Relaxed surfaces of CaIrO3 (C2/m)

Miller indices refer to the conventional cell with roughly a = 9.8 Å, b = 3.2 Å, c = 16.3 Å, beta = 103.1°. A slab's termination, or an adsorbate's site, needn't be the most stable one. Unless it was free, the lattice is the bulk crystal's, which may come from another functional.

A (31-2) slab (40 Ca, 40 Ir and 120 O atoms, net moment 3.5 μB), relaxed in r2SCAN with the first 80 atoms held:
200
Lattice="6.8521 0 0 0.9698 31.0365 0 0 0 27.3523" pbc="T T F"
O 6.149 7.734 11.51
Ca 3.834 7.969 11.507
O 6.634 23.252 11.51
Ca 4.319 23.487 11.507
O 1.791 9.117 11.875
O 2.276 24.635 11.875
Ca 5.092 1.864 12.047
Ca 5.577 17.382 12.047
O 3.06 0.509 12.142
O 0.556 1.961 12.091
O 3.545 16.028 12.142
O 1.041 17.48 12.091
Ir 6.651 9.502 12.206
Ir 7.136 25.021 12.206
Ir 1.129 0.099 12.441
O 1.81 13.583 12.403
Ir 1.614 15.618 12.441
O 2.295 29.101 12.403
O 3.123 3.279 12.519
O 3.608 18.797 12.519
O 4.684 9.91 12.564
Ir 6.679 13.09 12.642
O 5.169 25.429 12.564
Ir 7.164 28.608 12.642
O 6.482 15.125 12.681
O 6.967 30.643 12.681
Ir 1.156 3.687 12.878
O 4.747 12.68 12.942
Ir 1.641 19.205 12.878
O 5.232 28.198 12.942
O 0.399 11.228 12.993
Ca 2.716 11.325 13.036
O 0.884 26.746 12.993
Ca 3.201 26.844 13.036
O 6.017 4.072 13.209
O 6.501 19.591 13.209
Ca 3.973 5.221 13.577
O 1.658 5.456 13.573
Ca 4.458 20.739 13.577
O 2.143 20.974 13.573
O 3.917 7.475 13.779
Ca 1.602 7.71 13.775
O 4.402 22.993 13.779
Ca 2.087 23.229 13.775
O 6.411 8.858 14.143
O 6.896 24.377 14.143
Ca 2.86 1.605 14.316
Ca 3.345 17.124 14.316
O 0.829 0.251 14.41
O 5.177 1.703 14.36
O 1.314 15.769 14.41
O 5.662 17.221 14.36
Ir 4.419 9.244 14.475
Ir 4.904 24.762 14.475
O 6.43 13.324 14.671
Ir 6.234 15.359 14.71
O 6.915 28.843 14.671
Ir 6.719 30.877 14.71
O 0.891 3.02 14.788
O 2.453 9.652 14.833
O 1.376 18.539 14.788
O 2.937 25.17 14.833
Ir 4.447 12.831 14.911
O 4.251 14.866 14.95
Ir 4.932 28.35 14.911
O 4.736 30.384 14.95
Ir 5.777 3.428 15.146
Ir 6.262 18.947 15.146
O 2.515 12.421 15.211
O 3 27.94 15.211
O 5.019 10.97 15.262
Ca 0.484 11.067 15.305
O 5.504 26.488 15.262
Ca 0.969 26.585 15.305
O 3.785 3.814 15.478
O 4.27 19.332 15.478
Ca 1.742 4.962 15.846
O 6.279 5.197 15.842
Ca 2.227 20.48 15.846
O 6.764 20.715 15.842
O 5.028 2.511 7.526
O 0.557 1.084 7.648
Ca 2.643 2.349 7.579
O 6.615 21.87 7.843
O 6.663 29.777 7.813
Ir 5.618 0.701 7.954
O 0.699 3.826 7.986
O 3.566 0.137 8.138
O 5.607 27.322 8.235
Ir 4.859 29.07 8.207
O 0.929 19.47 8.347
Ir 5.7 4.181 8.397
Ca 0.887 27.899 8.393
O 2.992 28.572 8.433
Ir 6.118 20.265 8.636
Ca 2.176 21.343 8.58
O 3.68 4.538 8.671
O 4.201 20.481 8.845
Ca 1.72 5.733 8.933
O 6.268 5.979 9.02
O 1.635 7.971 9.243
O 1.994 23.479 9.168
Ca 6.553 23.826 9.155
Ca 6.187 8.245 9.271
O 4.022 9.425 9.614
O 4.441 24.786 9.618
Ca 0.948 17.605 9.731
Ca 0.502 2.166 9.815
O 2.789 2.235 9.817
O 5.24 0.754 9.855
O 5.673 16.274 9.894
O 3.288 17.739 9.864
Ir 2.14 9.692 9.992
Ir 2.576 25.152 9.954
O 3.9 13.914 10.071
Ir 3.32 0.365 10.16
Ir 3.895 15.906 10.223
O 5.825 19.029 10.204
O 4.547 29.382 10.151
O 5.348 3.572 10.253
O 6.979 10.126 10.302
O 7.437 25.643 10.262
O 1.844 15.405 10.401
Ir 2.582 28.821 10.407
O 2.334 30.872 10.421
Ir 2.076 13.354 10.451
Ca 5.434 26.956 10.533
Ir 3.397 3.962 10.603
Ca 5.04 11.624 10.576
Ir 3.873 19.505 10.618
O 2.706 11.488 10.747
O 7.011 12.932 10.7
O 7.501 28.44 10.667
O 3.14 26.938 10.752
O 1.419 4.35 10.928
O 1.932 19.911 10.979
Ca 6.262 5.511 11.304
O 3.932 5.715 11.312
Ca 6.804 21.02 11.443
O 4.495 21.212 11.383
Ca 6.593 22.948 15.91
O 1.644 7.216 16.04
Ca 6.166 7.42 16.048
O 2.051 22.755 15.969
O 4.157 8.58 16.424
O 4.613 24.056 16.374
O 2.87 1.443 16.606
O 3.405 17.029 16.6
O 5.417 -0.002 16.653
Ir 2.179 8.969 16.749
O 5.897 15.528 16.685
Ir 2.673 24.462 16.734
Ca 0.536 1.307 16.776
Ca 1.112 17.011 16.82
O 4.211 13.095 16.931
Ir 3.964 15.146 16.945
Ir 4.47 30.613 16.901
O 4.702 28.563 16.951
O 5.449 2.804 17.051
O 7.08 9.358 17.099
O 5.96 18.324 17.091
O 7.573 24.938 17.149
Ir 2.651 28.061 17.13
Ir 2.256 12.566 17.192
O 1.999 14.585 17.202
O 2.645 30.053 17.281
Ir 3.436 3.238 17.36
Ir 3.97 18.815 17.398
O 2.787 10.696 17.536
Ca 5.074 10.764 17.537
O 7.188 12.177 17.498
O 3.257 26.228 17.489
O 0.872 27.694 17.458
Ca 5.597 26.363 17.621
O 1.554 3.506 17.738
O 2.105 19.182 17.734
Ca 6.241 4.686 18.081
O 3.941 4.96 18.11
Ca 6.845 20.141 18.197
O 4.552 20.488 18.184
O 6.16 6.952 18.333
Ca 3.856 7.198 18.419
O 2.344 23.487 18.507
O 1.895 8.393 18.682
Ir 7.279 23.702 18.717
Ca 4.37 22.624 18.772
O 3.554 15.396 18.919
Ir 6.728 8.749 18.955
Ca 5.659 16.068 18.959
O 5.617 24.497 19.006
Ir 1.687 14.897 19.145
O 0.939 16.645 19.118
O 2.009 12.793 19.214
O 4.877 9.104 19.366
Ir 6.81 12.229 19.399
O 6.735 14.191 19.539
O 6.783 22.097 19.509
O 5.019 11.847 19.704
O 0.548 10.42 19.826
Ca 2.933 10.581 19.774

A (31-3) slab (40 Ca, 40 Ir and 120 O atoms, net moment 0.1 μB), relaxed in r2SCAN with the first 80 atoms held:
200
Lattice="6.8521 0 0 -1.4188 31.8785 0 0 0 26.5591" pbc="T T F"
Ir 2.031 8.579 11.152
Ir 4.748 24.519 11.152
O 1.396 3.062 11.372
O 4.113 19.001 11.372
O 0.064 8.932 11.565
O 2.781 24.871 11.565
Ca 6.205 4.146 11.9
O 3.89 4.379 11.93
O 4.042 12.591 11.928
Ca 2.07 20.085 11.9
O -0.245 20.319 11.93
O -0.094 28.53 11.928
O 5.777 15.047 12.017
O 1.642 30.987 12.017
Ca 5.092 0.462 12.117
Ir 2.059 12.068 12.095
Ca 0.956 16.402 12.117
Ir 4.775 28.008 12.095
O 0.556 0.552 12.174
O 2.631 10.176 12.177
Ca 4.948 10.266 12.233
O 3.273 16.492 12.174
O 5.347 26.115 12.177
Ca 0.812 26.205 12.233
O 0.127 11.62 12.333
Ir 3.845 14.599 12.256
O 2.843 27.559 12.333
Ir -0.29 30.538 12.256
O 6.149 6.349 12.421
O 1.862 14.077 12.423
O 2.014 22.288 12.421
O 4.579 30.016 12.423
Ca 3.834 6.582 12.451
Ca -0.301 22.521 12.451
O 3.123 1.796 12.785
O 5.84 17.735 12.785
O 1.791 7.666 12.978
O 4.508 23.605 12.978
Ir 1.156 2.149 13.198
Ir 3.873 18.088 13.198
Ir -0.201 8 13.361
Ir 2.516 23.94 13.361
O 6.017 2.483 13.581
O 1.881 18.422 13.581
O 4.684 8.353 13.774
O 0.549 24.292 13.774
Ca 3.973 3.567 14.109
O 1.658 3.8 14.139
O 1.81 12.012 14.136
Ca -0.162 19.506 14.109
O 4.375 19.74 14.139
O 4.527 27.951 14.136
O 3.545 14.468 14.226
O -0.59 30.408 14.226
Ir -0.173 11.489 14.303
Ca 5.577 15.823 14.326
Ir 2.543 27.429 14.303
Ca 1.441 31.762 14.326
O 0.399 9.597 14.386
Ca 2.716 9.687 14.442
O 1.041 15.913 14.382
O 3.116 25.536 14.386
Ca 5.432 25.626 14.442
O 3.758 31.852 14.382
O 4.747 11.041 14.542
Ir 1.614 14.02 14.464
O 0.612 26.98 14.542
Ir 4.33 29.959 14.464
O 3.917 5.77 14.629
O -0.37 13.498 14.631
O -0.218 21.709 14.629
O 2.347 29.437 14.631
Ca 1.602 6.003 14.659
Ca 4.319 21.942 14.659
O 0.891 1.217 14.994
O 3.608 17.156 14.994
O 6.411 7.087 15.187
O 2.276 23.026 15.187
Ir 5.777 1.57 15.407
Ir 1.641 17.509 15.407
O -0.837 25.619 7.155
O 3.599 8.574 7.333
Ca 3.656 25.173 7.43
O 4.298 29.869 7.406
O 0.571 0.337 7.618
O 3.286 27.313 7.589
O 5.022 1.758 7.71
Ca 5.464 27.934 7.664
Ca 2.639 1.598 7.759
Ir 2.54 29.139 7.784
Ir 4.217 31.796 7.87
Ca 1.405 8.213 8.025
O 0.666 28.635 7.955
O 2.17 31.187 7.983
O 0.696 2.987 8.381
O 1.382 21.555 8.389
O 1.794 24.85 8.507
O 6.181 8.839 8.585
O 3.105 19.124 8.745
Ir 5.69 3.263 8.831
Ir -0.1 25.284 8.818
Ir 4.237 9.184 8.899
Ir 1.491 19.916 9.03
O 3.664 3.576 9.151
O -0.412 19.65 9.318
O 2.275 9.603 9.427
O 4.818 25.433 9.406
Ca 1.702 4.69 9.653
O 6.255 4.934 9.72
O 6.148 13.217 9.673
O 1.061 15.606 9.839
Ca 4.576 20.708 9.75
O 2.197 29.131 9.757
O 3.838 31.542 9.767
Ca 0.501 1.065 9.948
O 2.79 1.135 9.949
O 1.586 6.972 9.943
Ca 0.38 11.02 9.905
Ca 3.18 17.035 9.884
Ir 0.202 28.58 9.912
O 4.924 10.756 9.973
Ir 4.296 12.647 9.968
O 5.512 17.007 10.006
O 0.72 26.676 10.006
Ca 3.049 26.912 9.966
Ir 1.917 31.124 10.029
Ir 6.144 15.163 10.105
Ca 1.975 23.234 10.102
O 5.112 28.151 10.108
Ca 6.129 7.161 10.219
O 2.378 12.232 10.161
O 4.083 14.671 10.211
O 4.256 22.822 10.242
O -0.046 30.595 10.218
O 1.247 18.36 10.493
O 5.336 2.391 10.577
O -0.115 24.259 10.682
O 4.036 8.341 10.758
Ir 3.382 2.727 10.984
Ir -0.717 18.631 10.971
Ir 4.425 7.422 15.575
Ir 0.254 23.396 15.588
O 3.771 1.808 15.801
O -0.349 17.768 15.877
O 2.472 7.758 15.982
O 5.141 23.667 16.066
Ca 1.678 2.988 16.34
O -0.418 11.433 16.341
O 2.133 19.206 16.317
O 2.306 27.357 16.348
O 4.011 29.796 16.399
Ir 4.471 10.903 16.531
O 1.277 13.876 16.451
Ca 4.413 18.794 16.457
Ir 0.245 26.865 16.454
O 6.221 3.177 16.616
O 5.018 9.014 16.61
Ca 0.454 9.084 16.611
Ir 6.187 13.448 16.647
Ca 3.34 15.115 16.593
O 5.669 15.352 16.553
O 0.877 25.021 16.553
Ir 2.093 29.38 16.591
O 1.465 31.272 16.586
Ca 3.209 24.992 16.675
O 5.328 26.422 16.72
Ca -0.844 31.007 16.654
O 1.552 5.215 16.839
O 2.551 10.486 16.792
O 4.191 12.896 16.802
Ca 1.813 21.319 16.809
Ca 6.106 5.459 16.906
O 0.241 28.81 16.886
O 5.533 0.545 17.132
O 1.571 16.594 17.153
O -0.051 22.378 17.241
O 4.144 6.573 17.408
Ir 4.898 22.112 17.529
Ir 3.571 0.965 17.66
Ir 2.118 6.886 17.728
Ir -0.364 16.744 17.742
O 3.284 22.903 17.814
O 1.626 1.31 17.974
O 4.595 17.178 18.053
O 0.26 7.162 18.178
O 5.007 20.473 18.171
Ca 6.402 1.936 18.534
O 4.219 10.84 18.576
O 5.723 13.392 18.604
Ir 2.171 10.231 18.689
O 2.786 8.391 18.849
Ca 5.168 8.551 18.8
Ir 3.849 12.889 18.775
O 0.384 9.811 18.941
Ca 0.925 14.093 18.895
O 3.103 14.715 18.97
Ca 2.733 16.854 19.129
O 4.209 1.574 19.227
O 2.091 12.159 19.153
O 0.373 16.408 19.404

A (10-2) slab (24 Ca, 24 Ir and 72 O atoms), relaxed in r2SCAN:
120
Lattice="3.1929 0 0 0 43.8434 0 0 0 26.4777" pbc="T T F"
O 1.596 15.489 7.539
O 1.596 37.411 7.54
O 0 17.923 7.905
O 0 39.845 7.906
Ir 0 16.172 8.471
Ir 0 38.094 8.472
O 1.596 4.827 8.611
O 1.596 26.749 8.61
O 0 21.006 8.816
O 0 42.927 8.818
Ca 1.596 19.077 9.098
Ca 1.596 40.999 9.1
Ca 0 6.076 9.171
Ca 0 27.998 9.17
Ir 1.596 22.054 9.449
Ir 1.596 0.132 9.451
O 1.596 8.018 9.593
O 1.596 29.94 9.593
O 1.596 16.659 9.706
O 1.596 38.58 9.707
O 0 14.518 9.781
O 0 36.44 9.782
O 0 1.35 9.888
Ca 1.596 3.2 9.947
O 0 23.272 9.885
Ca 1.596 25.122 9.946
Ir 0 9.053 10.214
Ir 0 30.975 10.214
O 1.596 10.322 10.679
O 1.596 32.244 10.68
Ca 0 12.031 10.77
Ca 0 33.953 10.771
O 0 19.166 10.942
O 0 41.088 10.944
Ir 1.596 15.081 10.957
Ir 1.596 37.003 10.958
O 0 4.587 11.067
O 0 26.509 11.066
O 1.596 21.546 11.336
O 1.596 43.467 11.338
O 1.596 13.273 11.765
O 1.596 35.194 11.766
O 0 15.649 12.02
Ir 1.596 19.705 12.028
O 0 37.57 12.021
Ir 1.596 41.626 12.03
O 0 8.539 12.08
O 0 30.461 12.08
O 1.596 2.587 12.311
O 1.596 24.509 12.309
Ca 0 0.728 12.613
Ca 0 22.65 12.612
Ir 0 3.755 12.794
Ir 0 25.677 12.793
O 0 11.477 13.1
O 0 33.399 13.101
Ca 1.596 9.752 13.151
O 0 20.239 13.224
Ca 1.596 31.673 13.152
O 0 42.16 13.226
Ca 0 6.644 13.327
O 1.596 18.08 13.252
Ca 0 28.566 13.326
O 1.596 40.001 13.254
O 1.596 4.919 13.377
O 1.596 26.841 13.376
Ir 1.596 12.641 13.684
Ir 1.596 34.563 13.685
Ca 1.596 15.668 13.864
Ca 1.596 37.59 13.865
O 0 13.809 14.167
O 0 35.731 14.168
O 1.596 7.857 14.398
Ir 0 18.614 14.448
O 1.596 29.779 14.398
Ir 0 40.535 14.449
O 1.596 0.748 14.458
O 1.596 22.669 14.457
O 0 3.124 14.712
O 0 25.045 14.711
O 0 16.772 15.14
O 0 38.693 15.142
O 1.596 11.809 15.41
O 1.596 33.73 15.411
Ir 0 1.315 15.521
O 1.596 19.152 15.534
Ir 0 23.237 15.52
O 1.596 41.073 15.535
Ca 1.596 4.365 15.707
Ca 1.596 26.286 15.706
O 0 6.074 15.798
O 0 27.995 15.798
Ir 1.596 7.344 16.264
Ir 1.596 29.265 16.263
Ca 0 13.197 16.53
Ca 0 35.118 16.532
O 1.596 15.046 16.59
O 1.596 36.967 16.593
O 1.596 1.878 16.697
O 1.596 23.8 16.696
O 0 21.659 16.77
O 0 43.581 16.772
O 0 8.378 16.885
O 0 30.299 16.884
Ir 0 16.264 17.027
Ir 0 38.185 17.028
Ca 1.596 10.32 17.307
Ca 1.596 32.242 17.308
Ca 0 19.241 17.378
Ca 0 41.163 17.379
O 1.596 17.312 17.66
O 1.596 39.234 17.661
O 0 11.569 17.867
O 0 33.491 17.868
Ir 1.596 0.224 18.007
Ir 1.596 22.146 18.006
O 1.596 20.394 18.572
O 1.596 42.316 18.573
O 0 0.907 18.938
O 0 22.828 18.937

A (10-1) slab (24 Ca, 24 Ir and 72 O atoms), relaxed in r2SCAN:
120
Lattice="3.1929 0 0 0 32.934 0 0 0 31.0087" pbc="T T F"
O 0 9.085 7.498
O 0 25.554 7.494
Ir 1.596 9.573 8.491
Ir 1.596 26.042 8.487
O 0 0.038 8.818
O 0 16.506 8.818
O 0 10.542 9.507
O 0 27.009 9.504
O 1.596 8.277 9.943
O 1.596 24.744 9.938
Ir 1.596 0.242 9.952
Ir 1.596 16.71 9.952
O 1.596 2.09 10.179
O 1.596 18.558 10.179
Ca 1.596 12.061 10.296
Ca 1.596 28.528 10.294
O 1.596 14.66 10.467
O 1.596 31.126 10.467
Ca 1.596 6.176 10.702
Ca 1.596 22.642 10.695
O 0 0.155 11.277
O 0 16.623 11.277
Ca 0 9.031 11.399
Ca 0 25.498 11.394
O 0 12.7 11.747
O 0 29.165 11.746
Ca 0 2.508 11.792
Ir 0 14.676 11.779
Ca 0 18.977 11.791
Ir 0 31.142 11.778
O 0 6.839 11.989
O 0 23.304 11.982
O 1.596 4.412 12.155
O 1.596 10.518 12.179
O 1.596 20.881 12.153
O 1.596 26.983 12.177
O 1.596 14.734 12.984
O 1.596 31.199 12.983
Ir 0 5.221 13.25
Ir 0 11.317 13.199
Ir 0 21.691 13.247
Ir 0 27.782 13.197
O 1.596 1.757 13.417
O 1.596 18.228 13.416
O 1.596 12.139 14.151
O 1.596 28.604 14.15
O 1.596 6.028 14.254
O 1.596 22.498 14.251
O 0 9.802 14.456
O 0 26.268 14.456
Ir 0 1.842 14.617
Ir 0 18.313 14.617
O 0 3.808 14.656
Ca 0 13.925 14.714
O 0 20.28 14.655
Ca 0 30.39 14.714
Ca 0 7.603 15.061
O 0 16.327 15.094
Ca 0 24.071 15.062
O 0 32.789 15.094
O 1.596 1.861 15.914
Ca 1.596 10.585 15.948
O 1.596 18.332 15.914
Ca 1.596 27.051 15.946
Ca 1.596 4.263 16.294
Ca 1.596 20.732 16.295
O 1.596 14.38 16.353
Ir 1.596 16.346 16.392
O 1.596 30.842 16.353
Ir 1.596 32.808 16.392
O 1.596 8.386 16.552
O 1.596 24.854 16.553
O 0 12.16 16.755
O 0 28.623 16.758
O 0 6.049 16.857
O 0 22.517 16.859
O 0 16.43 17.592
O 0 32.894 17.592
Ir 1.596 6.871 17.81
Ir 1.596 12.966 17.759
Ir 1.596 23.339 17.812
Ir 1.596 29.431 17.762
O 0 3.454 18.025
O 0 19.923 18.026
O 0 7.67 18.83
O 0 24.139 18.831
O 0 13.776 18.854
O 0 30.241 18.856
O 1.596 11.349 19.02
O 1.596 27.817 19.027
Ir 1.596 3.512 19.23
Ca 1.596 15.679 19.217
Ir 1.596 19.98 19.23
Ca 1.596 32.145 19.217
O 1.596 5.488 19.262
O 1.596 21.956 19.263
Ca 1.596 9.156 19.61
Ca 1.596 25.624 19.615
O 1.596 1.564 19.732
O 1.596 18.033 19.732
Ca 0 12.012 20.307
Ca 0 28.48 20.313
O 0 3.527 20.541
O 0 19.996 20.542
Ca 0 6.127 20.713
Ca 0 22.594 20.715
O 0 16.098 20.829
O 0 32.564 20.83
Ir 0 1.477 21.057
O 0 9.911 21.066
Ir 0 17.945 21.057
O 0 26.378 21.071
O 1.596 7.646 21.502
O 1.596 24.112 21.504
O 1.596 1.682 22.191
O 1.596 18.15 22.191
Ir 0 8.614 22.518
Ir 0 25.08 22.522
O 1.596 9.103 23.511
O 1.596 25.567 23.515

A (405) slab (32 Ca, 32 Ir and 96 O atoms), relaxed in r2SCAN:
160
Lattice="3.1929 0 0 1.5965 44.8285 0 0 0 29.4901" pbc="T T F"
O 1.596 36.001 7.532
O 1.596 43.848 7.69
O 3.193 29.543 7.895
Ir 3.193 34.775 7.886
O 1.596 33.51 8.046
O 3.193 41.479 7.991
O 1.596 27.082 8.19
Ca 3.193 1.125 8.528
Ca 3.193 31.919 8.7
O 3.193 38.295 8.689
Ir 3.193 43.185 8.727
Ir 1.596 28.857 8.892
Ca 1.596 40.166 8.943
Ir 1.596 37.162 9.155
O 3.193 19.353 9.265
Ca 3.193 26.139 9.424
O 3.193 11.645 9.509
O 3.193 35.919 9.526
O 1.596 0.179 9.64
O 1.596 16.994 9.623
O 1.596 30.675 9.728
O 1.596 5.226 9.826
Ir 1.596 10.425 9.869
O 1.596 42.632 9.902
O 3.193 2.736 10.011
O 3.193 9.164 10.022
Ca 3.193 21.432 10.108
O 3.193 28.28 10.094
Ir 1.596 18.717 10.32
O 1.596 13.927 10.614
Ca 1.596 7.577 10.678
Ca 3.193 15.785 10.718
Ir 3.193 4.537 10.826
O 3.193 40.212 10.82
O 1.596 25.558 11.007
Ir 3.193 12.818 11.119
O 3.193 32.525 11.058
O 1.596 37.788 11.057
O 1.596 20.546 11.269
Ca 1.596 1.71 11.379
O 3.193 23.178 11.427
O 1.596 11.582 11.508
O 3.193 18.194 11.501
Ir 1.596 31.326 11.59
O 3.193 6.344 11.698
Ca 3.193 42.399 11.664
Ca 1.596 28.379 11.949
Ir 1.596 39.586 11.92
O 1.596 3.936 11.996
O 3.193 30.242 12.105
Ir 3.193 25.029 12.203
O 1.596 34.774 12.205
Ca 3.193 36.597 12.251
O 1.596 15.936 12.611
Ir 3.193 33.694 12.745
Ca 1.596 22.242 12.88
O 3.193 26.913 12.888
O 3.193 1.399 13.038
O 1.596 8.233 13.045
O 3.193 13.519 13.003
O 3.193 38.943 13.034
O 1.596 41.287 12.951
O 1.596 32.496 13.248
Ca 1.596 18.212 13.273
O 1.596 24.512 13.369
O 3.193 43.853 13.382
Ir 3.193 7.025 13.556
Ir 3.193 15.38 13.738
Ca 3.193 4.066 13.847
O 1.596 5.934 14.055
Ir 1.596 0.819 14.194
O 3.193 10.51 14.177
Ca 1.596 12.33 14.207
O 1.596 36.732 14.16
O 1.596 28.792 14.286
O 3.193 17.177 14.601
O 3.193 22.223 14.595
O 3.193 34.327 14.613
Ir 1.596 9.429 14.724
Ca 1.596 42.802 14.682
Ir 3.193 27.581 14.766
Ca 1.596 39.037 14.808
O 1.596 2.683 14.877
O 1.596 14.787 14.896
O 1.596 19.833 14.889
O 3.193 8.218 15.204
O 3.193 0.278 15.33
Ca 3.193 24.68 15.283
O 1.596 26.501 15.313
Ir 3.193 36.191 15.296
O 3.193 31.076 15.435
Ca 1.596 32.944 15.643
Ir 1.596 21.63 15.752
Ir 1.596 29.985 15.934
O 3.193 12.499 16.122
O 3.193 37.986 16.108
O 3.193 4.514 16.242
Ca 3.193 18.798 16.217
O 3.193 28.777 16.445
O 1.596 23.491 16.487
O 1.596 35.611 16.452
O 1.596 40.551 16.539
O 3.193 42.896 16.456
O 1.596 10.097 16.602
Ca 3.193 14.768 16.61
Ir 1.596 3.316 16.745
O 3.193 21.074 16.879
Ca 1.596 0.413 17.24
O 3.193 2.236 17.285
Ir 1.596 11.981 17.287
O 1.596 6.768 17.385
Ca 3.193 8.631 17.541
O 3.193 33.074 17.494
Ir 1.596 42.253 17.57
O 1.596 30.666 17.792
Ca 3.193 39.44 17.826
Ir 3.193 5.684 17.901
O 1.596 18.817 17.989
O 3.193 25.428 17.982
O 1.596 13.832 18.063
Ca 3.193 35.3 18.111
O 3.193 16.464 18.221
O 1.596 4.485 18.432
Ir 1.596 24.192 18.371
O 1.596 44.05 18.433
O 3.193 11.452 18.483
Ir 1.596 32.473 18.664
O 3.193 41.627 18.67
Ca 1.596 21.225 18.772
Ca 3.193 29.434 18.812
O 3.193 23.083 18.876
Ir 3.193 18.293 19.17
O 1.596 8.73 19.396
Ca 1.596 15.578 19.382
O 1.596 27.846 19.468
O 1.596 34.275 19.479
Ir 3.193 26.585 19.621
O 1.596 39.207 19.588
O 3.193 31.784 19.664
O 3.193 6.335 19.762
O 3.193 36.831 19.85
O 3.193 20.016 19.867
O 1.596 1.091 19.964
O 1.596 25.365 19.981
Ca 1.596 10.871 20.066
O 1.596 17.657 20.225
Ir 1.596 44.677 20.335
Ca 1.596 41.673 20.547
Ir 3.193 8.154 20.598
Ca 1.596 5.091 20.79
Ir 3.193 38.654 20.763
O 3.193 43.544 20.801
Ca 1.596 35.885 20.962
O 3.193 9.928 21.3
O 3.193 3.5 21.444
O 3.193 40.36 21.499
Ir 1.596 2.235 21.604
O 1.596 7.467 21.595
O 1.596 37.99 21.8
O 3.193 1.009 21.958

A (110) slab (32 Ca, 32 Ir and 96 O atoms, net moment 2.2 μB), relaxed in r2SCAN:
160
Lattice="5.1538 0 0 2.487 30.9369 0 0 0 27.9034" pbc="T T F"
O 2.836 7.417 7.438
O 2.429 17.184 7.614
O 6.705 22.395 7.832
Ca 2.937 9.628 8.174
Ca 6.562 24.77 8.218
O 3.573 1.671 8.27
O 5.615 18.895 8.369
O 2.459 26.653 8.521
O 7.308 29.931 8.548
Ir 2.323 6.185 8.586
O 3.99 11.516 8.608
Ir 6.125 20.92 8.65
Ir 6.247 17.106 8.786
O 6.226 15.082 8.981
Ca 3.482 18.728 9.143
O 4.903 30.197 9.1
Ca 1.925 3.029 9.155
Ca 5.978 28.057 9.194
O 4.924 25.822 9.312
O 1.317 10.582 9.353
Ca 2.392 12.893 9.436
Ir 3.869 0.43 9.556
O 0.797 5.654 9.604
O 4.426 20.897 9.656
O 4.439 16.64 9.91
O 0.607 1.156 9.967
O 4.078 9.19 10.104
Ir 3.328 30.07 10.128
O 2.961 4.967 10.159
Ir 4.833 14.667 10.191
O 2.543 24.505 10.16
Ir 4.791 11.03 10.315
Ir 3.245 26.355 10.276
O 6.678 20.236 10.446
O 3.956 28.18 10.431
Ca 4.292 6.95 10.506
O 5.555 12.834 10.527
Ca 2.772 22.303 10.519
O 1.472 17.43 10.666
O 3.045 1.882 10.783
O 0.791 3.481 11.232
O 6.719 29.915 11.182
Ca 2.058 9.454 11.258
O 3.19 14.273 11.312
Ca 5.667 24.862 11.281
O 4.264 18.938 11.385
O 6.785 26.933 11.417
Ir 1.432 5.361 11.464
O 2.118 7.203 11.528
O 3.182 11.518 11.472
O 5.765 22.6 11.493
Ir 5.057 20.759 11.557
Ir 1.336 1.674 11.81
Ir 5.041 17.194 11.786
O 4.036 30.597 12.003
O 5.359 15.187 12.052
Ca 3.816 3.533 12.197
O 3.905 26.056 12.241
O 5.463 10.645 12.266
Ca 2.21 18.95 12.38
Ca 5.181 28.484 12.413
Ca 1.504 12.991 12.533
O 4.922 5.828 12.572
O 3.375 21.292 12.613
O 4.813 1.386 12.946
O 3.407 16.791 12.953
Ir 7.483 30.299 13.098
Ir 3.736 14.784 13.179
O 3.147 9.33 13.327
O 6.745 24.796 13.331
Ir 2.274 26.639 13.336
O 2.052 5.027 13.415
Ir 3.808 11.178 13.371
O 3.05 28.458 13.411
O 4.558 13.015 13.53
O 5.655 20.508 13.483
O 1.966 2.219 13.584
Ca 3.175 7.076 13.583
O 5.642 17.736 13.626
Ca 6.79 22.564 13.597
Ca 1.034 9.648 14.33
O 2.171 14.482 14.336
Ca 4.647 25.129 14.324
O 5.912 30 14.261
O 4.79 3.753 14.351
O 3.256 19.205 14.431
O 5.79 27.18 14.434
Ir 5.57 5.561 14.519
O 2.167 11.7 14.46
O 1.076 7.41 14.566
Ir 4.012 21.04 14.57
O 4.675 22.888 14.59
Ir 0.372 1.967 14.753
Ir 4.078 17.438 14.786
O 3.107 30.863 14.893
O 4.408 15.43 15.012
O 4.449 10.911 15.33
O 2.903 26.363 15.298
Ca 2.712 3.707 15.393
Ca 6.315 19.231 15.435
Ca 4.182 28.739 15.459
O 3.911 6.083 15.634
Ca 5.604 13.263 15.581
O 2.347 21.577 15.662
O 3.87 1.602 15.893
O 2.454 17.037 15.912
Ir 6.616 30.518 16.055
Ir 2.771 15.026 16.173
O 1.041 5.252 16.429
O 2.064 9.598 16.442
Ir 2.769 11.445 16.385
O 5.664 25.069 16.432
Ir 6.394 26.912 16.37
O 4.628 20.726 16.473
O 7.267 28.699 16.457
O 0.993 2.498 16.575
Ca 2.164 7.323 16.609
O 3.546 13.276 16.57
Ca 5.755 22.799 16.647
O 4.613 17.969 16.653
O 5.003 30.22 17.136
O 6.337 14.789 17.29
Ca 5.048 9.873 17.432
Ca 3.52 25.331 17.419
O 3.845 3.915 17.467
O 1.144 11.964 17.486
O 2.246 19.418 17.461
O 4.764 27.42 17.52
Ir 4.58 5.779 17.586
Ir 3.008 21.237 17.617
O 5.104 0.163 17.705
O 5.261 7.646 17.699
Ir 4.642 2.057 17.785
Ir 2.969 17.57 17.774
O 3.714 23.09 17.774
O 3.367 15.594 18.045
O 3.401 11.313 18.291
O 7.024 26.785 18.283
Ca 5.385 19.416 18.51
Ca 1.87 4.092 18.585
O 2.895 6.315 18.56
O 6.48 21.736 18.584
Ca 2.845 28.905 18.614
O 3.044 1.427 18.728
Ca 4.321 13.493 18.815
O 1.584 17.14 18.981
Ir 5.298 30.504 18.974
Ir 1.562 15.114 19.168
O 0.363 2.523 19.297
O 5.378 5.483 19.322
Ir 1.685 11.276 19.27
O 3.811 20.813 19.348
Ir 5.325 26.65 19.291
Ca 1.249 7.375 19.641
O 2.189 13.319 19.571
O 5.684 28.819 19.624
Ca 4.839 22.714 19.695
O 1.066 9.751 19.986
O 4.771 25.115 20.004
O 5.381 15.033 20.342
